Relaxed surfaces of Mn4Tc3Ga2 (P-1)

Miller indices refer to the conventional cell with roughly a = 5.8 Å, b = 7.3 Å, c = 6.8 Å, alpha = 96.0°, beta = 77.6°, gamma = 66.1°. A slab's termination, or an adsorbate's site, needn't be the most stable one. Unless it was free, the lattice is the bulk crystal's, which may come from another functional.

A (010) slab (16 Ga, 32 Mn and 24 Tc atoms), relaxed in r2SCAN with the first 24 atoms held:
72
Lattice="5.7871 0 0 3.0707 13.2482 0 0 0 25.433" pbc="T T F"
Mn 0.731 0.208 11.629
Tc 3.615 0.192 11.579
Ga 5.101 2.394 11.585
Mn 3.655 4.612 11.611
Tc 6.504 4.644 11.597
Mn 2.267 6.832 11.629
Tc 5.15 6.816 11.579
Ga 6.636 9.018 11.585
Mn 5.19 11.236 11.611
Tc 8.039 11.268 11.597
Mn 2.195 2.445 11.661
Mn 3.73 9.069 11.661
Mn 5.103 0.359 13.822
Ga 2.208 0.456 13.8
Tc 0.714 2.634 13.809
Tc 3.697 2.565 13.784
Ga 2.203 4.743 13.794
Mn 5.094 4.84 13.772
Mn 6.639 6.983 13.822
Ga 3.743 7.08 13.8
Tc 5.232 9.189 13.784
Tc 2.249 9.258 13.809
Ga 3.738 11.368 13.794
Mn 6.63 11.464 13.772
Ga 3.637 0.093 7.05
Ga 5.172 6.717 7.05
Mn 0.681 0.009 7.143
Ga 5.097 2.311 7.109
Mn 2.216 6.633 7.143
Ga 6.632 8.935 7.109
Mn 2.213 2.384 7.252
Mn 3.749 9.008 7.252
Tc 6.425 4.466 7.445
Tc 3.755 4.562 7.42
Tc 7.96 11.09 7.445
Tc 5.291 11.186 7.42
Tc 0.793 2.023 9.402
Mn 3.674 1.981 9.404
Mn 6.604 6.4 9.392
Tc 3.708 6.491 9.402
Tc 2.328 8.647 9.402
Mn 5.209 8.605 9.404
Mn 8.139 13.024 9.392
Tc 5.243 13.115 9.402
Ga 2.221 4.222 9.481
Mn 5.058 4.164 9.519
Ga 3.756 10.846 9.481
Mn 6.593 10.788 9.519
Mn 2.201 2.489 15.927
Mn 3.708 4.655 15.926
Mn 3.737 9.113 15.927
Mn 5.243 11.279 15.926
Mn 0.792 0.304 15.985
Tc 3.648 0.285 16.013
Ga 5.11 2.503 16.037
Tc 6.585 4.78 16.029
Mn 2.327 6.928 15.985
Tc 5.183 6.909 16.013
Ga 6.646 9.127 16.037
Tc 8.121 11.404 16.029
Tc 2.345 4.97 18.002
Tc 3.881 11.594 18.002
Tc 3.515 2.815 18.073
Tc 5.051 9.439 18.073
Mn 5.077 0.601 18.21
Mn 5.072 5.005 18.182
Mn 6.612 7.225 18.21
Mn 6.608 11.629 18.182
Ga 2.168 0.612 18.324
Mn 0.758 2.852 18.283
Ga 3.704 7.236 18.324
Mn 2.294 9.476 18.283

A (01-1) slab (16 Ga, 32 Mn and 24 Tc atoms), relaxed in r2SCAN:
72
Lattice="5.7871 0 0 3.0335 16.728 0 0 0 24.137" pbc="T T F"
Mn 6.562 4.581 7.258
Mn 5.186 12.945 7.258
Tc 3.709 4.563 7.454
Tc 8.12 12.927 7.454
Mn 3.564 1.339 7.729
Mn 2.188 9.703 7.729
Ga 0.695 1.361 7.911
Ga 5.105 9.725 7.911
Ga 2.218 6.665 8.123
Mn 5.015 6.759 8.135
Ga 6.629 15.029 8.123
Mn 3.638 15.123 8.135
Tc 5.022 3.245 8.938
Tc 3.645 11.609 8.938
Mn 2.153 3.21 8.969
Mn 6.563 11.574 8.969
Tc 4.98 0.074 9.517
Tc 3.604 8.438 9.517
Tc 6.594 8.36 9.513
Tc 5.217 16.724 9.513
Tc 6.476 5.219 9.906
Mn 3.599 5.272 9.921
Tc 5.099 13.583 9.906
Mn 8.01 13.636 9.921
Mn 0.693 1.834 10.723
Ga 3.563 1.911 10.741
Mn 5.103 10.198 10.723
Ga 2.186 10.275 10.741
Mn 2.182 7.007 11.247
Ga 5.084 7.074 11.159
Ga 3.708 15.438 11.159
Mn 6.592 15.371 11.247
Tc 2.047 3.904 11.67
Mn 5.003 3.904 11.704
Mn 3.626 12.268 11.704
Tc 6.458 12.268 11.67
Mn 4.999 0.472 12.433
Mn 3.622 8.836 12.433
Tc 2.167 0.471 12.467
Tc 6.578 8.835 12.467
Mn 6.443 5.732 12.89
Mn 5.066 14.096 12.89
Ga 3.541 5.665 12.979
Ga 7.951 14.029 12.979
Ga 0.652 2.464 13.396
Mn 3.522 2.541 13.414
Ga 5.062 10.828 13.396
Mn 2.145 10.905 13.414
Tc 2.149 7.52 14.231
Mn 5.026 7.468 14.216
Mn 3.649 15.832 14.216
Tc 6.56 15.884 14.231
Tc 5.021 4.301 14.62
Tc 2.031 4.379 14.624
Tc 3.645 12.665 14.62
Tc 6.442 12.743 14.624
Tc 4.98 1.131 15.199
Mn 2.062 1.166 15.168
Tc 3.603 9.495 15.199
Mn 6.472 9.53 15.168
Mn 3.61 5.98 16.002
Ga 6.407 6.075 16.014
Mn 8.02 14.344 16.002
Ga 5.03 14.439 16.014
Ga 3.52 3.015 16.226
Ga 2.143 11.379 16.226
Mn 0.65 3.037 16.408
Mn 5.061 11.401 16.408
Tc 4.916 8.177 16.683
Tc 3.539 16.541 16.683
Mn 2.063 8.158 16.879
Mn 6.473 16.522 16.879

A (001) slab (16 Ga, 32 Mn and 24 Tc atoms, net moment 5.1 μB), relaxed in r2SCAN:
72
Lattice="7.2954 0 0 2.7342 10.6376 0 0 0 27.4582" pbc="T T F"
Ga 7.686 2.981 7.286
Mn 4.905 10.365 7.404
Tc 2.551 4.47 7.795
Mn 6.982 5.478 7.916
Ga 5.839 7.919 8.032
Tc 2.515 2.113 8.17
Mn 5.512 3.272 8.509
Ga 4.653 0.807 8.61
Mn 3.487 8.657 8.729
Tc 7.325 0.811 8.813
Tc 4.493 5.855 8.84
Ga 1.972 6.597 9.088
Mn 8.323 9.12 9.303
Mn 3.482 3.614 9.941
Tc 5.739 9.746 9.936
Tc 8.172 4.266 9.968
Mn 6.918 7.012 10.149
Mn 1.857 1.639 10.414
Mn 6.686 2.326 10.891
Tc 5.661 4.814 10.852
Mn 4.452 7.605 10.895
Tc 3.277 10.162 10.901
Mn 5.243 0.193 11.227
Mn 3.054 5.507 11.334
Ga 9.206 8.038 11.584
Ga 4.348 2.693 12.03
Tc 6.689 8.683 12.148
Mn 7.95 5.832 12.191
Mn 2.937 0.498 12.336
Tc 1.763 3.383 12.256
Ga 5.557 6.443 12.947
Ga 0.535 1.205 12.961
Mn 4.21 9.041 13.122
Mn 6.562 3.746 13.202
Tc 8.976 9.806 13.49
Tc 2.989 6.729 13.634
Tc 4.092 4.488 13.824
Tc 5.401 1.411 13.968
Mn 2.872 2.176 14.336
Mn 7.815 7.47 14.256
Ga 1.524 4.774 14.511
Ga 6.546 10.011 14.498
Mn 1.41 0.081 15.122
Tc 5.319 7.833 15.202
Tc 7.687 2.534 15.311
Mn 6.427 5.384 15.268
Ga 2.733 8.524 15.428
Ga 5.17 3.178 15.874
Mn 4.028 5.709 16.125
Mn 6.4 0.386 16.231
Tc 3.804 1.054 16.557
Mn 2.63 3.612 16.563
Tc 8.715 6.403 16.607
Mn 7.691 8.89 16.568
Mn 5.224 9.578 17.045
Mn 7.458 4.205 17.309
Tc 1.343 1.471 17.522
Tc 6.204 6.95 17.491
Mn 3.599 7.603 17.518
Mn 6.054 2.096 18.156
Ga 5.109 4.619 18.37
Tc 2.589 5.361 18.618
Tc 7.052 10.405 18.645
Mn 3.595 2.559 18.729
Ga 9.724 10.41 18.848
Mn 8.865 7.944 18.949
Tc 4.566 9.103 19.288
Ga 1.243 3.298 19.426
Mn 7.395 5.738 19.543
Tc 4.53 6.746 19.663
Mn 2.176 0.852 20.054
Ga 6.691 8.236 20.172

A (110) slab (16 Ga, 32 Mn and 24 Tc atoms), relaxed in r2SCAN:
72
Lattice="7.3101 0 0 -3.5042 13.056 0 0 0 24.7444" pbc="T T F"
Mn 5.408 2.799 7.305
Mn 0.001 9.327 7.305
Ga 1.347 6.264 7.559
Ga 3.25 12.792 7.559
Mn 2.377 3.517 7.84
Mn 4.28 10.045 7.84
Tc 4.366 0.48 8.163
Tc -1.042 7.008 8.163
Mn 1.854 0.939 8.65
Tc -0.029 4.428 8.672
Mn 3.757 7.467 8.65
Tc 1.874 10.956 8.672
Ga 4.761 4.894 8.788
Ga -0.646 11.422 8.788
Mn 6.751 1.742 9.132
Mn 1.344 8.27 9.132
Tc 4.077 2.395 9.658
Tc -1.33 8.923 9.658
Tc 2.495 5.448 9.757
Tc -2.912 11.976 9.757
Mn 0.104 6.385 10.349
Mn 2.007 12.913 10.349
Ga 1.622 3.032 10.391
Ga 3.525 9.56 10.391
Mn 2.979 0.092 10.836
Tc -0.845 3.813 10.785
Mn 4.882 6.62 10.836
Tc 1.058 10.341 10.785
Tc 0.494 0.926 11.429
Tc 2.397 7.454 11.429
Mn 3.959 4.244 11.618
Mn -1.449 10.772 11.618
Ga 5.305 1.78 11.949
Ga -0.102 8.308 11.949
Mn 1.431 5.05 12.193
Mn 3.334 11.578 12.193
Mn 2.777 2.167 12.552
Mn 4.68 8.695 12.552
Ga -1.097 5.437 12.795
Ga 0.806 11.965 12.795
Mn 0.25 2.973 13.126
Mn 2.153 9.501 13.126
Tc 3.714 6.291 13.315
Tc -1.693 12.819 13.315
Mn 6.636 0.597 13.908
Mn 1.229 7.125 13.908
Tc 5.053 3.404 13.96
Tc -0.354 9.932 13.96
Mn 4.105 0.832 14.396
Ga 2.586 4.185 14.353
Mn -1.303 7.36 14.396
Ga -2.821 10.713 14.353
Tc 1.714 1.769 14.987
Tc 3.617 8.297 14.987
Tc 0.132 4.822 15.087
Tc 2.035 11.35 15.087
Mn 4.767 5.475 15.613
Mn -0.64 12.003 15.613
Ga -0.553 2.323 15.957
Ga 1.35 8.851 15.957
Tc 4.238 2.789 16.073
Mn 2.354 6.278 16.094
Tc -1.169 9.317 16.073
Mn -3.053 12.806 16.094
Tc 5.25 0.209 16.581
Tc -0.157 6.737 16.581
Mn 1.831 3.7 16.904
Mn 3.734 10.228 16.904
Ga 2.861 0.953 17.186
Ga 4.764 7.481 17.186
Mn 6.11 4.418 17.439
Mn 0.703 10.946 17.439
